Relaxed point defects in Cu2SiS3 (Cc)

Each is one defect in a periodic cell, named by the atoms that it adds and removes. Nearby atoms may have rearranged, and its site needn't be the most stable one. Unless it was free, the lattice is the bulk crystal's, which may come from another functional.

One S vacancy (Cu16S23Si8, charge -1, atomic moments summing to 0.6 μB), loosely relaxed in r2SCAN:
47
Lattice="-5.1258 5.5517 5.9718 -5.1258 -5.5517 5.9718 7.4878 5.5517 5.969" pbc="T T T"
Cu -1.027 -0.959 2.995
Cu -0.967 2.765 3.013
S 1.29 2.728 3.6
S -2.055 0.912 3.813
Cu 1.15 2.729 5.904
Cu -5.162 -4.534 6.024
Cu -5.153 2.713 6.039
Cu -2.289 -2.264 6.135
Cu -2.502 0.441 6.095
Si -1.874 4.56 6.103
Si 4.41 4.624 6.062
Si -4.358 -1.035 6.179
S 3.347 2.904 6.632
S -2.923 2.815 6.666
S 0.166 4.621 6.679
S 6.427 4.646 6.672
S 0.129 0.827 6.796
Cu -3.081 -0.966 8.241
Cu 3.406 2.794 8.888
Si -6.046 0.98 9.039
Cu -2.948 2.796 8.954
Cu 0.282 4.576 8.993
Si -2.829 6.504 9.033
Si 0.304 0.946 9.061
Si 3.425 6.453 9.099
S -3.976 0.837 9.567
S 2.316 0.934 9.656
S -0.744 2.661 9.677
S -0.821 6.466 9.661
S 2.364 8.181 9.688
S -7.103 -0.846 9.835
S -0.818 -0.818 9.765
S -7.084 2.681 9.785
S -3.939 4.722 9.793
S 2.461 4.66 9.84
Cu -4.005 1.007 11.887
Cu -0.616 2.778 11.967
Cu -0.782 6.497 11.982
Si -3.871 4.615 12.05
S -5.038 2.94 12.595
S -1.849 4.591 12.642
S 1.575 3.023 12.683
S -8.058 0.841 12.792
S -1.76 0.887 12.796
S 1.325 6.4 12.873
Cu -4.919 2.807 14.883
Cu -1.796 4.561 14.953

One S vacancy (Cu16S23Si8, charge -3, atomic moments summing to 0.6 μB), loosely relaxed in r2SCAN:
47
Lattice="-5.1258 5.5517 5.9718 -5.1258 -5.5517 5.9718 7.4878 5.5517 5.969" pbc="T T T"
Cu -1.012 -1.002 2.908
Cu -1.042 2.735 3.077
S -2.097 0.823 3.747
S 1.202 2.751 3.746
Cu -5.095 2.643 5.992
Cu 1.214 2.752 6.012
Si 4.468 4.621 6.034
Cu -5.109 -4.512 6.056
Cu -2.474 0.274 6.173
Si -2.106 4.45 6.321
Cu -2.26 -2.152 6.424
Si -4.333 -1.06 6.464
S -2.907 2.412 6.64
S 3.449 2.883 6.616
S 0.074 4.581 6.627
S 6.514 4.611 6.585
S 0.21 0.842 6.792
Cu -3.06 -0.885 8.509
Cu -3.001 2.79 8.877
Cu 3.412 2.831 8.912
Cu 0.16 4.648 8.88
Si 0.318 0.967 9.042
Si 3.382 6.385 9.015
Si -2.881 6.647 8.95
Si -6.087 0.917 9.069
S -0.761 2.67 9.628
S 2.311 4.695 9.623
S -0.873 6.531 9.619
S 2.397 8.176 9.61
S -0.809 -0.812 9.74
S -4.036 0.9 9.682
S 2.322 0.943 9.653
S -7.074 2.661 9.741
S -3.919 4.772 9.711
S -7.13 -0.85 9.836
Cu -0.597 2.799 11.907
Cu -0.676 6.485 11.939
Cu -4.049 0.964 11.971
Si -3.827 4.649 11.983
S -4.993 2.991 12.559
S -1.816 4.613 12.594
S -1.717 0.897 12.706
S 1.531 2.995 12.747
S -8.025 1.261 12.759
S 1.441 6.302 12.856
Cu -4.895 2.821 14.848
Cu -1.758 4.585 14.904
